Relaxed structures from a DFT study of interstitial Li at the 30° Shockley partial in Ge (Fd-3m)

They can include metastable forms and reference structures, such as a clean host or a free molecule. Learned potentials proposed many of the starting structures, and made any amorphous part.

The defect in the perfect supercell (Ge576Li, charge +1), relaxed in r2SCAN:
577
Lattice="20.8635 -19.6703 0 20.8635 19.6703 0 0 0 16.0607" pbc="T T T"
Ge 20.861 -17.21 0.002
Ge 23.179 -16.392 0.002
Ge 16.226 -13.931 0.002
Ge 23.177 -13.934 0.002
Ge 18.543 -13.112 0.002
Ge 25.494 -13.115 0.004
Ge 11.59 -10.653 0.002
Ge 18.542 -10.654 0.002
Ge 25.485 -10.657 0.005
Ge 13.908 -9.834 0.002
Ge 20.86 -9.834 0.002
Ge 27.8 -9.83 0.018
Ge 13.908 -7.376 0.002
Ge 20.86 -7.376 0.002
Ge 27.809 -7.372 0.002
Ge 9.272 -6.556 0.002
Ge 16.225 -6.557 0.002
Ge 23.177 -6.555 0.003
Ge 30.127 -6.55 0.015
Ge 9.272 -4.098 0.002
Ge 16.226 -4.098 0.002
Ge 23.178 -4.097 0.002
Ge 30.129 -4.091 0.002
Ge 37.094 -4.091 0.007
Ge 4.637 -3.278 0.002
Ge 11.59 -3.28 0.002
Ge 18.544 -3.279 0.002
Ge 25.495 -3.276 0.003
Ge 32.443 -3.263 0.018
Ge 4.635 -0.82 0.002
Ge 11.59 -0.821 0.002
Ge 18.545 -0.821 0.002
Ge 25.498 -0.818 0.002
Ge 32.452 -0.806 0.005
Ge 39.409 -0.816 0.002
Ge 0 0.002 0.002
Ge 6.953 -0.002 0.002
Ge 13.908 -0.004 0.002
Ge 20.863 -0.001 0.002
Ge 27.815 0.003 0.003
Ge 34.772 0.006 0.004
Ge 6.951 2.457 0.002
Ge 13.909 2.454 0.003
Ge 20.865 2.458 0.002
Ge 27.817 2.461 0.002
Ge 34.772 2.464 0.002
Ge 9.271 3.273 0.002
Ge 16.228 3.272 0.001
Ge 23.182 3.279 0.002
Ge 30.135 3.282 0.002
Ge 37.09 3.282 0.002
Ge 9.267 5.732 0.006
Ge 16.234 5.731 0.002
Ge 23.184 5.736 0.002
Ge 30.136 5.74 0.002
Ge 11.589 6.541 0.001
Ge 18.551 6.553 0.002
Ge 25.501 6.558 0.002
Ge 32.453 6.559 0.002
Ge 11.58 9.001 0.02
Ge 18.553 9.011 0.002
Ge 25.501 9.016 0.002
Ge 20.87 9.837 0.002
Ge 27.819 9.836 0.002
Ge 13.919 12.309 0.02
Ge 20.867 12.295 0.003
Ge 27.818 12.294 0.002
Ge 16.241 13.12 0.001
Ge 23.185 13.115 0.002
Ge 23.183 15.573 0.002
Ge 18.55 16.396 0.002
Ge 13.948 9.807 0.07
Ge 19.703 -16.39 2.01
Ge 19.701 -13.932 2.01
Ge 26.653 -13.935 2.01
Ge 15.067 -13.111 2.01
Ge 22.019 -13.113 2.01
Ge 15.066 -10.653 2.009
Ge 22.016 -10.655 2.01
Ge 28.97 -10.659 2.014
Ge 10.431 -9.834 2.009
Ge 17.384 -9.834 2.01
Ge 24.332 -9.834 2.013
Ge 31.285 -9.829 2.021
Ge 10.431 -7.376 2.009
Ge 17.384 -7.376 2.01
Ge 24.335 -7.376 2.01
Ge 31.289 -7.372 2.017
Ge 12.749 -6.557 2.009
Ge 19.702 -6.556 2.01
Ge 26.653 -6.553 2.013
Ge 33.604 -6.549 2.021
Ge 5.795 -4.098 2.009
Ge 12.749 -4.098 2.009
Ge 19.703 -4.098 2.009
Ge 26.654 -4.095 2.01
Ge 33.615 -4.09 2.014
Ge 8.113 -3.279 2.009
Ge 15.067 -3.28 2.009
Ge 22.02 -3.277 2.01
Ge 28.972 -3.274 2.013
Ge 35.933 -3.272 2.013
Ge 1.159 -0.818 2.009
Ge 8.112 -0.821 2.009
Ge 15.068 -0.822 2.01
Ge 22.022 -0.819 2.009
Ge 28.975 -0.815 2.01
Ge 35.932 -0.814 2.01
Ge 3.477 0.001 2.009
Ge 10.43 -0.003 2.009
Ge 17.386 -0.002 2.009
Ge 24.339 0.001 2.01
Ge 31.291 0.007 2.013
Ge 38.25 0.004 2.01
Ge 3.475 2.458 2.009
Ge 10.43 2.455 2.01
Ge 17.388 2.456 2.01
Ge 24.341 2.459 2.009
Ge 31.294 2.465 2.011
Ge 38.249 2.462 2.01
Ge 5.793 3.277 2.01
Ge 12.748 3.272 2.01
Ge 19.705 3.276 2.009
Ge 26.658 3.28 2.01
Ge 33.612 3.282 2.01
Ge 12.747 5.731 2.014
Ge 19.709 5.734 2.01
Ge 26.66 5.738 2.009
Ge 33.612 5.74 2.01
Ge 15.07 6.535 2.013
Ge 8.108 6.553 2.013
Ge 22.025 6.557 2.009
Ge 28.977 6.559 2.01
Ge 22.026 9.015 2.01
Ge 28.977 9.017 2.009
Ge 17.408 9.841 2.013
Ge 24.343 9.836 2.009
Ge 17.391 12.299 2.014
Ge 24.342 12.294 2.01
Ge 19.71 13.117 2.01
Ge 26.66 13.114 2.009
Ge 19.707 15.575 2.01
Ge 22.025 16.394 2.009
Ge 15.103 8.991 2.066
Ge 20.862 -17.21 4.017
Ge 23.18 -16.391 4.017
Ge 16.225 -13.931 4.017
Ge 23.178 -13.933 4.017
Ge 18.543 -13.112 4.017
Ge 25.496 -13.114 4.018
Ge 11.59 -10.653 4.017
Ge 18.542 -10.654 4.018
Ge 25.494 -10.656 4.018
Ge 13.907 -9.834 4.017
Ge 20.859 -9.834 4.018
Ge 27.811 -9.833 4.02
Ge 13.908 -7.376 4.017
Ge 20.86 -7.376 4.017
Ge 27.813 -7.375 4.018
Ge 9.272 -6.556 4.017
Ge 16.225 -6.556 4.017
Ge 23.177 -6.555 4.018
Ge 30.128 -6.551 4.023
Ge 9.272 -4.098 4.017
Ge 16.226 -4.098 4.017
Ge 23.179 -4.097 4.017
Ge 30.133 -4.094 4.018
Ge 37.093 -4.093 4.019
Ge 4.637 -3.278 4.017
Ge 11.59 -3.279 4.017
Ge 18.544 -3.279 4.017
Ge 25.496 -3.276 4.018
Ge 32.45 -3.273 4.02
Ge 4.635 -0.82 4.017
Ge 11.59 -0.821 4.017
Ge 18.545 -0.821 4.017
Ge 25.498 -0.818 4.017
Ge 32.453 -0.814 4.018
Ge 39.409 -0.816 4.017
Ge 0 0.002 4.017
Ge 6.953 -0.001 4.017
Ge 13.908 -0.003 4.017
Ge 20.863 0 4.017
Ge 27.815 0.003 4.018
Ge 34.771 0.004 4.018
Ge 6.952 2.457 4.017
Ge 13.909 2.455 4.018
Ge 20.865 2.458 4.017
Ge 27.817 2.461 4.017
Ge 34.772 2.463 4.017
Ge 9.27 3.275 4.017
Ge 16.228 3.271 4.018
Ge 23.182 3.279 4.017
Ge 30.134 3.282 4.018
Ge 37.09 3.281 4.017
Ge 9.269 5.733 4.019
Ge 16.233 5.729 4.022
Ge 23.184 5.736 4.017
Ge 30.135 5.74 4.018
Ge 11.587 6.552 4.019
Ge 18.549 6.554 4.017
Ge 25.501 6.558 4.017
Ge 32.453 6.559 4.017
Ge 11.587 9.01 4.021
Ge 18.555 9.013 4.022
Ge 25.502 9.016 4.017
Ge 13.9 9.841 4.032
Ge 20.871 9.837 4.018
Ge 27.819 9.837 4.017
Ge 13.913 12.299 4.021
Ge 20.867 12.295 4.018
Ge 27.818 12.294 4.017
Ge 16.23 13.119 4.019
Ge 23.184 13.115 4.017
Ge 23.183 15.573 4.017
Ge 18.547 16.396 4.017
Ge 19.703 -16.39 6.024
Ge 19.702 -13.932 6.024
Ge 26.655 -13.935 6.024
Ge 15.066 -13.112 6.024
Ge 22.019 -13.113 6.024
Ge 15.066 -10.654 6.024
Ge 22.019 -10.655 6.024
Ge 28.972 -10.657 6.024
Ge 10.431 -9.834 6.024
Ge 17.383 -9.834 6.025
Ge 24.336 -9.834 6.025
Ge 31.288 -9.833 6.025
Ge 10.431 -7.376 6.024
Ge 17.384 -7.376 6.025
Ge 24.336 -7.376 6.025
Ge 31.293 -7.375 6.025
Ge 12.749 -6.557 6.024
Ge 19.702 -6.556 6.025
Ge 26.653 -6.554 6.025
Ge 33.609 -6.551 6.025
Ge 5.795 -4.098 6.024
Ge 12.749 -4.099 6.024
Ge 19.702 -4.098 6.025
Ge 26.656 -4.096 6.025
Ge 33.614 -4.093 6.025
Ge 8.113 -3.279 6.024
Ge 15.067 -3.279 6.025
Ge 22.02 -3.277 6.025
Ge 28.972 -3.274 6.025
Ge 35.931 -3.273 6.024
Ge 1.159 -0.818 6.024
Ge 8.112 -0.821 6.024
Ge 15.067 -0.821 6.024
Ge 22.022 -0.819 6.025
Ge 28.975 -0.816 6.025
Ge 35.932 -0.815 6.024
Ge 3.477 0.001 6.024
Ge 10.43 -0.002 6.024
Ge 17.386 -0.004 6.025
Ge 24.339 0.001 6.025
Ge 31.293 0.004 6.025
Ge 38.25 0.003 6.024
Ge 3.475 2.459 6.024
Ge 10.43 2.456 6.024
Ge 17.389 2.453 6.024
Ge 24.341 2.459 6.024
Ge 31.294 2.462 6.025
Ge 38.249 2.461 6.024
Ge 5.793 3.277 6.024
Ge 12.748 3.274 6.024
Ge 19.706 3.276 6.024
Ge 26.658 3.28 6.025
Ge 33.612 3.282 6.024
Ge 12.75 5.732 6.024
Ge 19.709 5.734 6.024
Ge 26.659 5.738 6.025
Ge 33.612 5.74 6.024
Ge 8.109 6.555 6.024
Ge 15.067 6.552 6.024
Ge 22.025 6.556 6.024
Ge 28.976 6.559 6.025
Ge 15.075 9.011 6.025
Ge 22.029 9.014 6.024
Ge 28.977 9.017 6.025
Ge 17.39 9.838 6.024
Ge 24.345 9.837 6.025
Ge 17.391 12.296 6.024
Ge 24.342 12.295 6.024
Ge 19.708 13.117 6.024
Ge 26.66 13.115 6.024
Ge 19.706 15.575 6.024
Ge 22.024 16.394 6.024
Ge 20.862 -17.21 8.032
Ge 23.18 -16.391 8.032
Ge 16.225 -13.931 8.032
Ge 23.178 -13.933 8.032
Ge 18.543 -13.112 8.032
Ge 25.496 -13.114 8.031
Ge 11.59 -10.653 8.032
Ge 18.542 -10.654 8.032
Ge 25.494 -10.656 8.032
Ge 13.907 -9.834 8.032
Ge 20.859 -9.834 8.031
Ge 27.811 -9.833 8.03
Ge 13.908 -7.376 8.032
Ge 20.86 -7.376 8.032
Ge 27.813 -7.375 8.031
Ge 9.272 -6.556 8.032
Ge 16.225 -6.556 8.032
Ge 23.178 -6.555 8.032
Ge 30.129 -6.552 8.028
Ge 9.272 -4.098 8.032
Ge 16.226 -4.098 8.032
Ge 23.179 -4.097 8.032
Ge 30.134 -4.094 8.031
Ge 37.093 -4.093 8.03
Ge 4.637 -3.278 8.032
Ge 11.59 -3.28 8.032
Ge 18.544 -3.279 8.033
Ge 25.496 -3.276 8.031
Ge 32.451 -3.273 8.03
Ge 4.635 -0.82 8.032
Ge 11.59 -0.822 8.032
Ge 18.545 -0.821 8.033
Ge 25.498 -0.818 8.032
Ge 32.454 -0.814 8.032
Ge 39.409 -0.816 8.031
Ge 0 0.002 8.032
Ge 6.953 -0.001 8.032
Ge 13.908 -0.003 8.032
Ge 20.863 0 8.032
Ge 27.815 0.003 8.032
Ge 34.771 0.004 8.031
Ge 6.952 2.457 8.031
Ge 13.909 2.455 8.031
Ge 20.865 2.457 8.032
Ge 27.817 2.461 8.032
Ge 34.772 2.463 8.032
Ge 9.27 3.275 8.031
Ge 16.228 3.271 8.03
Ge 23.182 3.279 8.032
Ge 30.134 3.282 8.031
Ge 37.09 3.281 8.032
Ge 9.269 5.733 8.03
Ge 16.233 5.728 8.026
Ge 23.184 5.737 8.032
Ge 30.135 5.74 8.032
Ge 11.587 6.552 8.029
Ge 18.549 6.554 8.031
Ge 25.501 6.558 8.032
Ge 32.453 6.559 8.032
Ge 11.587 9.01 8.029
Ge 18.556 9.013 8.026
Ge 25.502 9.016 8.033
Ge 13.9 9.841 8.018
Ge 20.871 9.837 8.03
Ge 27.819 9.837 8.033
Ge 13.913 12.299 8.029
Ge 20.867 12.295 8.031
Ge 27.818 12.294 8.032
Ge 16.23 13.119 8.029
Ge 23.184 13.116 8.032
Ge 23.183 15.574 8.032
Ge 18.548 16.396 8.031
Ge 19.703 -16.39 10.039
Ge 19.701 -13.932 10.039
Ge 26.653 -13.936 10.038
Ge 15.067 -13.111 10.04
Ge 22.019 -13.113 10.039
Ge 15.066 -10.653 10.04
Ge 22.017 -10.655 10.039
Ge 28.97 -10.66 10.035
Ge 10.431 -9.834 10.04
Ge 17.384 -9.834 10.04
Ge 24.333 -9.834 10.037
Ge 31.285 -9.829 10.028
Ge 10.431 -7.376 10.04
Ge 17.384 -7.376 10.04
Ge 24.336 -7.376 10.04
Ge 31.29 -7.373 10.034
Ge 12.749 -6.557 10.04
Ge 19.702 -6.556 10.04
Ge 26.653 -6.553 10.037
Ge 33.604 -6.549 10.029
Ge 5.795 -4.098 10.039
Ge 12.749 -4.098 10.04
Ge 19.703 -4.098 10.04
Ge 26.655 -4.095 10.039
Ge 33.616 -4.09 10.035
Ge 8.113 -3.279 10.04
Ge 15.067 -3.279 10.04
Ge 22.02 -3.278 10.04
Ge 28.972 -3.274 10.037
Ge 35.933 -3.272 10.036
Ge 1.159 -0.818 10.039
Ge 8.112 -0.821 10.039
Ge 15.068 -0.821 10.039
Ge 22.022 -0.82 10.04
Ge 28.975 -0.816 10.04
Ge 35.932 -0.813 10.038
Ge 3.477 0.001 10.039
Ge 10.43 -0.003 10.039
Ge 17.386 -0.002 10.04
Ge 24.339 0.001 10.04
Ge 31.292 0.007 10.037
Ge 38.25 0.004 10.039
Ge 3.474 2.458 10.039
Ge 10.43 2.455 10.038
Ge 17.388 2.456 10.039
Ge 24.341 2.459 10.04
Ge 31.294 2.464 10.039
Ge 38.249 2.462 10.039
Ge 5.793 3.276 10.039
Ge 12.748 3.272 10.039
Ge 19.705 3.276 10.04
Ge 26.658 3.28 10.04
Ge 33.612 3.282 10.039
Ge 12.747 5.731 10.035
Ge 19.708 5.734 10.038
Ge 26.66 5.738 10.04
Ge 33.612 5.74 10.04
Ge 15.07 6.534 10.037
Ge 8.108 6.553 10.036
Ge 22.025 6.557 10.04
Ge 28.977 6.559 10.04
Ge 15.104 8.99 9.983
Ge 22.026 9.015 10.039
Ge 28.977 9.017 10.04
Ge 17.409 9.841 10.036
Ge 24.343 9.836 10.04
Ge 17.391 12.299 10.035
Ge 24.342 12.294 10.039
Ge 19.71 13.117 10.039
Ge 26.66 13.114 10.04
Ge 19.707 15.575 10.038
Ge 22.025 16.394 10.039
Ge 20.861 -17.21 12.047
Ge 23.18 -16.392 12.047
Ge 16.226 -13.931 12.047
Ge 23.177 -13.934 12.047
Ge 18.543 -13.112 12.047
Ge 25.495 -13.115 12.045
Ge 11.59 -10.653 12.047
Ge 18.542 -10.654 12.047
Ge 25.486 -10.657 12.045
Ge 13.908 -9.834 12.047
Ge 20.86 -9.834 12.047
Ge 27.801 -9.83 12.032
Ge 13.908 -7.376 12.047
Ge 20.86 -7.376 12.047
Ge 27.809 -7.372 12.047
Ge 9.272 -6.556 12.047
Ge 16.225 -6.557 12.047
Ge 23.177 -6.555 12.047
Ge 30.127 -6.55 12.036
Ge 9.272 -4.098 12.047
Ge 16.226 -4.098 12.047
Ge 23.179 -4.097 12.047
Ge 30.129 -4.091 12.048
Ge 37.094 -4.09 12.043
Ge 4.637 -3.278 12.047
Ge 11.59 -3.28 12.047
Ge 18.544 -3.279 12.047
Ge 25.496 -3.276 12.047
Ge 32.444 -3.264 12.032
Ge 4.635 -0.82 12.047
Ge 11.59 -0.821 12.047
Ge 18.545 -0.821 12.047
Ge 25.498 -0.818 12.047
Ge 32.452 -0.806 12.045
Ge 39.409 -0.816 12.046
Ge 0 0.002 12.047
Ge 6.953 -0.002 12.047
Ge 13.908 -0.003 12.047
Ge 20.863 0 12.047
Ge 27.815 0.003 12.047
Ge 34.773 0.006 12.046
Ge 6.951 2.457 12.046
Ge 13.909 2.455 12.046
Ge 20.865 2.457 12.047
Ge 27.817 2.461 12.047
Ge 34.772 2.464 12.047
Ge 9.27 3.272 12.046
Ge 16.228 3.272 12.047
Ge 23.182 3.279 12.047
Ge 30.135 3.282 12.047
Ge 37.09 3.282 12.047
Ge 9.267 5.731 12.042
Ge 16.234 5.731 12.047
Ge 23.184 5.737 12.047
Ge 30.136 5.74 12.047
Ge 11.589 6.54 12.048
Ge 18.55 6.553 12.047
Ge 25.501 6.558 12.047
Ge 32.453 6.559 12.047
Ge 11.579 9 12.029
Ge 18.553 9.011 12.047
Ge 25.501 9.016 12.047
Ge 13.948 9.807 11.979
Ge 20.869 9.837 12.047
Ge 27.819 9.836 12.047
Ge 13.92 12.309 12.029
Ge 20.867 12.295 12.046
Ge 27.818 12.294 12.047
Ge 16.242 13.121 12.048
Ge 23.185 13.115 12.047
Ge 23.183 15.573 12.047
Ge 18.55 16.396 12.046
Ge 19.704 -16.389 14.055
Ge 19.702 -13.931 14.055
Ge 26.647 -13.94 14.055
Ge 15.067 -13.111 14.055
Ge 22.02 -13.113 14.055
Ge 15.066 -10.653 14.055
Ge 22.017 -10.655 14.055
Ge 28.906 -10.679 14.056
Ge 31.214 -9.863 14.055
Ge 10.431 -9.834 14.055
Ge 17.384 -9.834 14.055
Ge 24.334 -9.833 14.055
Ge 10.431 -7.376 14.055
Ge 17.384 -7.376 14.055
Ge 24.334 -7.375 14.055
Ge 31.273 -7.361 14.056
Ge 12.749 -6.557 14.055
Ge 19.702 -6.556 14.055
Ge 26.651 -6.552 14.055
Ge 33.612 -6.471 14.055
Ge 5.795 -4.098 14.055
Ge 12.749 -4.099 14.055
Ge 19.703 -4.098 14.055
Ge 26.654 -4.094 14.055
Ge 33.612 -4.024 14.056
Ge 8.113 -3.279 14.055
Ge 15.067 -3.28 14.055
Ge 22.02 -3.277 14.055
Ge 28.97 -3.273 14.055
Ge 35.949 -3.264 14.055
Ge 1.158 -0.818 14.055
Ge 8.112 -0.821 14.055
Ge 15.068 -0.822 14.055
Ge 22.022 -0.819 14.055
Ge 28.974 -0.814 14.055
Ge 35.934 -0.806 14.055
Ge 3.476 -0.001 14.055
Ge 10.43 -0.003 14.055
Ge 17.386 -0.003 14.055
Ge 24.339 0.001 14.055
Ge 31.292 0.006 14.055
Ge 38.253 0.006 14.055
Ge 3.473 2.457 14.055
Ge 10.429 2.455 14.055
Ge 17.389 2.455 14.055
Ge 24.341 2.459 14.055
Ge 31.294 2.464 14.055
Ge 38.249 2.464 14.055
Ge 5.791 3.273 14.055
Ge 12.749 3.269 14.055
Ge 19.706 3.276 14.055
Ge 26.658 3.28 14.055
Ge 33.612 3.282 14.055
Ge 12.749 5.727 14.055
Ge 19.709 5.734 14.055
Ge 26.66 5.738 14.055
Ge 33.612 5.74 14.055
Ge 8.106 6.536 14.055
Ge 15.067 6.541 14.055
Ge 22.026 6.556 14.055
Ge 28.977 6.559 14.055
Ge 15.09 9 14.055
Ge 22.027 9.015 14.055
Ge 28.977 9.017 14.055
Ge 17.401 9.841 14.055
Ge 24.344 9.836 14.055
Li 12.749 10.654 14.052
Ge 17.396 12.298 14.055
Ge 24.342 12.294 14.055
Ge 19.713 13.118 14.055
Ge 26.66 13.114 14.055
Ge 19.707 15.576 14.055
Ge 22.025 16.394 14.055
